Relaxed crystal structures

YAg2Hg (Pmmn), relaxed in r2SCAN+rVV10:
{"group": "Pmmn", "origin": 2, "cell": {"a": 5.01, "b": 6.369, "c": 5.131}, "sites": [["Y", "2a", 0.25, 0.25, 0.1595], ["Ag", "4e", 0.25, -0.0043, 0.66], ["Hg", "2b", 0.25, 0.75, 0.184]]}

YHg2 (P6/mmm), relaxed in r2SCAN+rVV10:
{"group": "P6/mmm", "cell": {"a": 4.844, "c": 3.45}, "sites": [["Y", "1a", 0, 0, 0], ["Hg", "2d", "1/3", "2/3", 0.5]]}

YHg3 (P63/mmc), relaxed in r2SCAN+rVV10:
{"group": "P6_3/mmc", "cell": {"a": 6.557, "c": 4.909}, "sites": [["Y", "2c", "1/3", "2/3", 0.25], ["Hg", "6h", 0.8351, 0.6702, 0.25]]}

YAgHg (P-6m2), relaxed in r2SCAN+rVV10:
{"group": "P-6m2", "cell": {"a": 4.779, "c": 3.386}, "sites": [["Y", "1a", 0, 0, 0], ["Ag", "1d", "1/3", "2/3", 0.5], ["Hg", "1f", "2/3", "1/3", 0.5]]}

YAg2 (I4/mmm), relaxed in r2SCAN+rVV10:
{"group": "I4/mmm", "cell": {"a": 3.691, "c": 9.193}, "sites": [["Y", "2a", 0, 0, 0], ["Ag", "4e", 0, 0, 0.3286]]}

YAg (Cmcm), relaxed in r2SCAN+rVV10:
{"group": "Cmcm", "cell": {"a": 3.704, "b": 10.981, "c": 4.773}, "sites": [["Y", "4c", 0, 0.1414, 0.25], ["Ag", "4c", 0, 0.4203, 0.25]]}

Y3Hg5 (P-62m), relaxed in r2SCAN+rVV10:
{"group": "P-62m", "cell": {"a": 7.699, "c": 3.82}, "sites": [["Y", "3g", 0.3856, 0, 0.5], ["Hg", "3f", 0.7652, 0, 0], ["Hg", "2c", "1/3", "2/3", 0]]}

Y3Ag3Hg2 (P-62m), relaxed in LDA:
{"group": "P-62m", "cell": {"a": 7.248, "c": 3.889}, "sites": [["Y", "3g", 0.3732, 0, 0.5], ["Ag", "3f", 0.7732, 0, 0], ["Hg", "2c", "1/3", "2/3", 0]]}

Y3Ag5 (P-62m), relaxed in LDA:
{"group": "P-62m", "cell": {"a": 7.197, "c": 3.778}, "sites": [["Y", "3g", 0.3805, 0, 0.5], ["Ag", "3f", 0.7673, 0, 0], ["Ag", "2c", "1/3", "2/3", 0]]}

Y3Ag2Hg3 (P-62m), relaxed in LDA:
{"group": "P-62m", "cell": {"a": 7.421, "c": 3.746}, "sites": [["Y", "3g", 0.3953, 0, 0.5], ["Hg", "3f", 0.7611, 0, 0], ["Ag", "2c", "1/3", "2/3", 0]]}

Y3Ag2Hg3 (P-62m), relaxed in r2SCAN+rVV10:
{"group": "P-62m", "cell": {"a": 7.55, "c": 3.814}, "sites": [["Y", "3g", 0.3932, 0, 0.5], ["Hg", "3f", 0.7601, 0, 0], ["Ag", "2c", "1/3", "2/3", 0]]}

Y3Ag3Hg2 (P-62m), relaxed in r2SCAN+rVV10:
{"group": "P-62m", "cell": {"a": 7.406, "c": 3.938}, "sites": [["Y", "3g", 0.3794, 0, 0.5], ["Ag", "3f", 0.7746, 0, 0], ["Hg", "2c", "1/3", "2/3", 0]]}

Y2AgHg3 (Pmm2), relaxed in r2SCAN+rVV10:
{"group": "Pmm2", "cell": {"a": 3.44, "b": 4.792, "c": 8.338}, "sites": [["Y", "1a", 0, 0, 0], ["Y", "1b", 0, 0.5, 0.4912], ["Ag", "1c", 0.5, 0, 0.3268], ["Hg", "1c", 0.5, 0, 0.655], ["Hg", "1d", 0.5, 0.5, 0.8309], ["Hg", "1d", 0.5, 0.5, 0.1678]]}

YAg4 (I4/m), relaxed in LDA:
{"group": "I4/m", "cell": {"a": 6.551, "c": 4.171}, "sites": [["Y", "2a", 0, 0, 0], ["Ag", "8h", 0.1949, 0.4081, 0]]}

Y2Ag (I4/mcm), relaxed in r2SCAN+rVV10:
{"group": "I4/mcm", "cell": {"a": 7.202, "c": 6.328}, "sites": [["Ag", "4a", 0, 0, 0.25], ["Y", "8h", 0.1697, 0.6697, 0]]}

YAgHg (Pmmm), relaxed in r2SCAN+rVV10:
{"group": "Pmmm", "cell": {"a": 3.389, "b": 4.773, "c": 8.3}, "sites": [["Y", "1a", 0, 0, 0], ["Y", "1g", 0, 0.5, 0.5], ["Ag", "2s", 0.5, 0, 0.3363], ["Hg", "2t", 0.5, 0.5, 0.1708]]}
